Relaxed surfaces of LaZr3N5 (C2/m)

Miller indices refer to the conventional cell with roughly a = 10.8 Å, b = 3.3 Å, c = 14.9 Å, beta = 112.4°. A slab's termination, or an adsorbate's site, needn't be the most stable one. Unless it was free, the lattice is the bulk crystal's, which may come from another functional.

A (001) slab (2 La, 10 N and 6 Zr atoms), relaxed in r2SCAN with the first 7 atoms held:
18
Lattice="3.272 0 0 1.636 5.4045 0 0 0 28.0347" pbc="T T F"
La 1.636 4.236 11.651
N 1.636 0.608 11.796
N 3.272 2.856 13.392
Zr 1.636 1.447 13.606
N 3.272 0.009 14.596
Zr 3.272 3.982 15.134
N 1.636 2.56 15.933
N 1.635 2.676 7.916
Zr 3.271 3.831 8.419
N 1.636 5.373 9.165
Zr 1.636 1.401 9.625
N 3.272 2.858 10.22
Zr 3.272 1.138 16.661
N 3.272 5.066 17.312
Zr 1.636 3.662 18.167
N 3.272 2.178 18.498
La 1.636 0.753 19.932
N 1.636 4.599 19.951

A (110) slab (8 La, 40 N and 24 Zr atoms), relaxed in r2SCAN:
72
Lattice="5.6467 0 0 0.2015 13.9455 0 0 0 28.5091" pbc="T T F"
N 3.701 4.724 8.028
N 1.172 2.851 8.415
Zr 4.584 6.419 8.682
N 2.833 12.888 8.676
Zr 1.677 0.781 8.807
Zr 1.958 4.593 9.028
N 5.612 8.311 9.14
La 4.664 2.761 9.339
La 1.279 11.381 9.434
N 0.011 0.049 9.703
N 2.995 6.966 9.801
N 5.643 5.531 10.273
Zr 4.089 9.157 10.365
Zr 3.953 13.113 10.428
N 2.73 1.097 10.506
N 4.807 11.045 10.479
Zr 1.157 7.642 10.691
N 2.721 4.208 10.964
N 2.166 9.357 11.321
N 0.063 2.574 11.563
Zr 3.747 5.891 11.608
N 2.117 12.467 11.697
Zr 0.84 0.44 11.766
Zr 0.875 4.309 12.099
N 4.875 8.117 12.08
La 3.561 2.263 12.62
N 1.973 6.582 12.735
La 0.382 10.941 12.679
N 4.889 13.584 12.708
Zr 3.031 8.91 13.318
N 4.723 5.164 13.389
Zr 3.049 12.753 13.64
N 1.804 0.712 13.655
N 3.853 10.669 13.74
Zr 0.183 7.288 13.871
N 1.783 3.858 14.038
N 1.222 8.978 14.471
Zr 2.822 5.547 14.638
N 4.798 2.166 14.769
Zr 5.602 0.082 14.87
N 1.2 12.123 14.854
N 3.928 7.671 15.12
Zr 5.62 3.925 15.191
La 2.622 1.894 15.83
N 1.031 6.253 15.774
N 3.963 13.196 15.801
La 5.09 10.572 15.889
N 3.776 4.718 16.429
Zr 2.129 8.526 16.41
Zr 2.164 12.395 16.743
N 0.888 0.368 16.812
Zr 4.904 6.944 16.901
N 2.941 10.261 16.946
N 0.839 3.478 17.188
N 0.284 8.627 17.546
Zr 1.847 5.193 17.818
N 3.844 1.79 18.03
N 0.274 11.738 18.003
Zr 4.562 3.678 18.145
Zr 4.9 13.667 18.081
N 3.008 7.304 18.236
N 5.656 5.869 18.708
N 2.993 12.786 18.806
La 1.725 1.454 19.075
La 3.987 10.074 19.17
N 3.039 4.524 19.369
Zr 1.047 8.242 19.481
Zr 1.327 12.054 19.703
Zr 4.067 6.416 19.827
N 0.373 13.892 19.833
N 1.832 9.984 20.094
N 4.95 8.111 20.481

A (001) slab (4 La, 20 N and 12 Zr atoms), relaxed in r2SCAN with the first 14 atoms held:
36
Lattice="5.6467 0 0 -1.8959 6.2633 0 0 0 29.4877" pbc="T T F"
La 3.58 2.793 13.104
La 2.632 5.925 13.104
N 0.108 1.742 13.249
N -0.84 4.874 13.249
N 2.733 0.827 14.845
N 1.785 3.959 14.845
Zr 0.911 1.985 15.059
Zr -0.037 5.117 15.059
N 0.009 0.003 16.049
N -0.939 3.134 16.049
Zr 3.811 1.154 16.587
Zr 2.863 4.285 16.587
N 1.976 2.307 17.386
N 1.028 5.439 17.386
La 0.349 3.512 8.131
N 2.003 2.427 9.149
N 1.13 5.359 9.174
Zr 3.648 1.072 9.811
Zr 2.838 4.301 10.005
N -0.88 3.132 10.291
N 3.666 6.259 10.611
Zr 0.828 1.931 11.215
Zr -0.084 5.122 11.26
N 2.732 0.84 11.553
N 1.827 3.958 11.685
Zr 1.035 0.285 18.14
Zr 0.163 3.457 18.187
N 4.834 1.486 18.63
N 3.866 4.575 18.659
Zr 3.127 2.576 19.56
Zr 1.951 5.788 19.645
N 1.986 0.735 19.859
N 1.294 3.717 19.98
N 4.134 0.79 21.22
La 0.624 1.902 21.432
N 3.849 2.068 21.555

A (11-1) slab (8 La, 40 N and 24 Zr atoms), relaxed in r2SCAN with the first 27 atoms held:
72
Lattice="5.6467 0 0 -0.7465 13.927 0 0 0 28.0153" pbc="T T F"
N 0.837 5.114 11.908
Zr 1.915 6.88 12.047
N 2.996 9.039 12.144
La 4.123 12.003 12.17
N 0.844 1.938 12.25
Zr 1.868 0.091 12.76
N 3.859 3.623 12.987
Zr 4.661 5.45 13.036
N 0.08 7.797 13.109
Zr 1.146 10.145 13.182
N 1.948 11.971 13.23
Zr 4.685 1.577 13.458
La 1.684 3.591 14.048
N -0.684 13.657 13.968
N 2.811 6.556 14.073
Zr 3.892 8.715 14.171
N 4.97 10.481 14.31
N 2.803 1.001 14.666
N -0.111 5.447 15.022
Zr 0.967 7.213 15.161
N 2.048 9.372 15.258
La 3.175 12.337 15.284
N -0.104 2.271 15.364
Zr 0.92 0.424 15.874
N 2.911 3.957 16.101
Zr 3.713 5.783 16.15
N 4.779 8.131 16.223
La 3.644 2.459 7.837
N 4.75 6.155 8.091
Zr -0.108 8.133 8.248
N 0.884 9.957 8.183
N 4.641 0.38 8.624
La -0.629 11.91 8.85
N 1.951 4.745 8.926
Zr 2.992 6.479 9.095
N 2.029 1.602 9.198
N 3.863 8.676 9.218
N 4.846 3.224 9.61
Zr 0.103 5.103 9.679
Zr 2.027 9.84 9.856
N 3.014 11.688 9.926
Zr 2.261 13.759 9.873
N 0.995 7.563 9.99
Zr 0.174 1.292 10.183
N 0.286 13.289 10.762
La 2.704 3.369 10.901
N 3.723 6.207 11.051
Zr 4.8 8.473 11.165
N 0.265 10.212 11.25
N 3.754 0.589 11.648
Zr 0.23 10.555 16.235
N 1.036 12.368 16.426
Zr 3.791 1.976 16.459
N 4.77 0.042 17.091
N 1.937 6.88 17.309
Zr 2.867 9.103 17.368
La 0.754 3.995 17.545
N 4.01 10.845 17.453
N 1.856 1.418 17.928
N 4.626 5.812 18.098
Zr -0.053 7.679 18.069
N 0.977 9.734 18.226
N 4.643 2.578 18.365
La 2.042 12.793 18.698
Zr 5.5 0.595 18.921
Zr 2.983 6.225 19.141
N 3.977 8.455 19.153
Zr 5.003 10.6 19.214
Zr 3.009 2.353 19.456
N 2.161 4.462 19.514
N -0.139 12.5 19.555
N 3.784 0.586 20.069
